Relaxed structures: Pd4Ga3Ge

In Pd4Ga3Ge, one Ga atom in 12 was replaced by Li or Pb. All runs used one cell of 32 atoms, in which the atoms and the lattice relaxed.

Li substituting for Ga in Pd4Ga3Ge (R3), 1 in 12, relaxed in r2SCAN:
32
Lattice="-0.0051 0.013 8.4572 -6.9509 4.0242 -2.8087 -6.953 -4.022 2.8171" pbc="T T T"
Ga -6.385 2.465 -0.757
Pd -6.943 0.024 -0.002
Ge -3.424 1.952 0.342
Pd -4.252 -0.446 1.234
Pd -11.159 -0.46 1.29
Pd -7.937 2.584 1.268
Ga -6.334 -1.611 2.082
Li -1.736 0.249 2.054
Ga -8.669 0.272 2.078
Ga -5.872 1.362 2.08
Ge -3.416 -1.945 3.091
Pd -7.953 -1.399 4.054
Pd -12.185 -0.125 4.076
Pd -5.232 -0.118 4.066
Pd -7.71 1.589 4.074
Ga -2.825 0.399 4.827
Ga -5.943 -2.714 4.872
Ga -9.817 0.399 4.884
Ga -5.167 2.287 4.91
Pd -3.514 -2.005 5.615
Pd -10.458 -1.974 5.666
Ge -6.955 -0.015 5.926
Pd -7.671 -2.415 6.896
Pd -11.405 0.612 6.911
Pd -4.435 0.595 6.868
Pd -8.7 1.818 6.867
Ga -5.184 -1.729 7.692
Ga -9.352 -0.67 7.717
Ga -2.39 -0.644 7.768
Pd -13.879 0 8.428
Ge -6.952 -4.004 8.736
Pd -8.694 -2.129 9.709

Li substituting for Ga in Pd4Ga3Ge (R3), 1 in 12, relaxed in PBEsol:
32
Lattice="-0.0043 0.0119 8.4142 -6.9113 4.0009 -2.7955 -6.9136 -3.9998 2.8026" pbc="T T T"
Ga -6.341 2.446 -0.753
Pd -6.904 0.021 0.005
Ge -3.41 1.945 0.341
Pd -4.219 -0.44 1.227
Pd -11.09 -0.449 1.274
Pd -7.896 2.571 1.256
Li -1.723 0.244 2.045
Ga -6.295 -1.603 2.07
Ga -8.622 0.266 2.068
Ga -5.837 1.357 2.069
Ge -3.401 -1.94 3.079
Pd -7.915 -1.392 4.031
Pd -12.112 -0.136 4.048
Pd -5.202 -0.13 4.043
Pd -7.657 1.583 4.05
Ga -5.906 -2.691 4.847
Ga -2.805 0.395 4.805
Ga -9.754 0.394 4.86
Ga -5.144 2.27 4.881
Pd -10.393 -1.969 5.641
Pd -3.49 -1.992 5.596
Ge -6.917 -0.014 5.899
Pd -4.421 0.596 6.832
Pd -8.65 1.807 6.832
Pd -7.624 -2.402 6.855
Pd -11.348 0.608 6.868
Ga -5.158 -1.725 7.655
Ga -9.298 -0.66 7.675
Ga -2.377 -0.636 7.726
Pd -13.804 0 8.392
Ge -6.912 -3.982 8.694
Pd -8.647 -2.128 9.654

Pb substituting for Ga in Pd4Ga3Ge (R3), 1 in 12, relaxed in r2SCAN:
32
Lattice="0.0022 0.0389 8.5003 -7.0252 4.0995 -2.8169 -7.02 -4.0932 2.8131" pbc="T T T"
Ga -6.375 2.393 -0.733
Pd -7.032 0 0.014
Ge -10.582 2.004 0.283
Pd -4.355 -0.504 1.209
Pd -11.349 -0.422 1.238
Pd -7.984 2.557 1.312
Ga -6.405 -1.693 2.053
Ga -8.79 0.264 2.084
Pb -1.745 0.304 2.085
Ga -5.928 1.335 2.085
Ge -10.616 -1.982 3.114
Ge -7.014 4.086 3.106
Pd -12.333 -0.063 4.034
Pd -7.948 -1.3 4.057
Pd -5.203 -0.091 4.082
Pd -7.767 1.615 4.096
Ga -5.88 -2.625 4.862
Ga -9.919 0.447 4.88
Ga -5.221 2.327 4.943
Ga -2.844 0.463 4.991
Pd -3.477 -1.996 5.624
Pd -6.962 4.093 5.59
Pd -10.635 -1.903 5.681
Ge -6.968 0.056 5.968
Pd -11.516 0.624 6.896
Pd -8.784 1.82 6.885
Pd -7.727 -2.375 7.02
Pd -4.474 0.613 6.956
Ga -5.218 -1.751 7.702
Ga -2.393 -0.683 7.694
Ga -9.455 -0.634 7.786
Pd -8.814 -2.136 9.798

Pb substituting for Ga in Pd4Ga3Ge (R3), 1 in 12, relaxed in PBEsol:
32
Lattice="0.0025 0.0355 8.4591 -6.9823 4.0705 -2.805 -6.9777 -4.0653 2.8009" pbc="T T T"
Ga -6.335 2.382 -0.73
Pd -6.988 0.001 0.018
Ge -10.512 1.996 0.283
Pd -4.315 -0.485 1.196
Pd -11.265 -0.419 1.23
Pd -7.953 2.551 1.303
Ga -6.36 -1.674 2.043
Ga -8.737 0.259 2.068
Pb -1.734 0.298 2.075
Ga -5.896 1.337 2.075
Ge -10.54 -1.976 3.104
Ge -6.967 4.058 3.101
Pd -7.914 -1.293 4.031
Pd -12.257 -0.086 4.014
Pd -5.179 -0.108 4.054
Pd -7.712 1.609 4.072
Ga -5.853 -2.614 4.845
Ga -9.854 0.438 4.855
Ga -5.194 2.304 4.918
Ga -2.826 0.45 4.955
Pd -3.461 -1.99 5.608
Pd -6.914 4.066 5.581
Pd -10.567 -1.897 5.663
Ge -6.93 0.047 5.941
Pd -8.731 1.802 6.848
Pd -11.454 0.622 6.86
Pd -4.458 0.611 6.912
Pd -7.672 -2.362 6.98
Ga -5.188 -1.746 7.669
Ga -2.381 -0.67 7.663
Ga -9.398 -0.633 7.744
Pd -8.755 -2.141 9.742
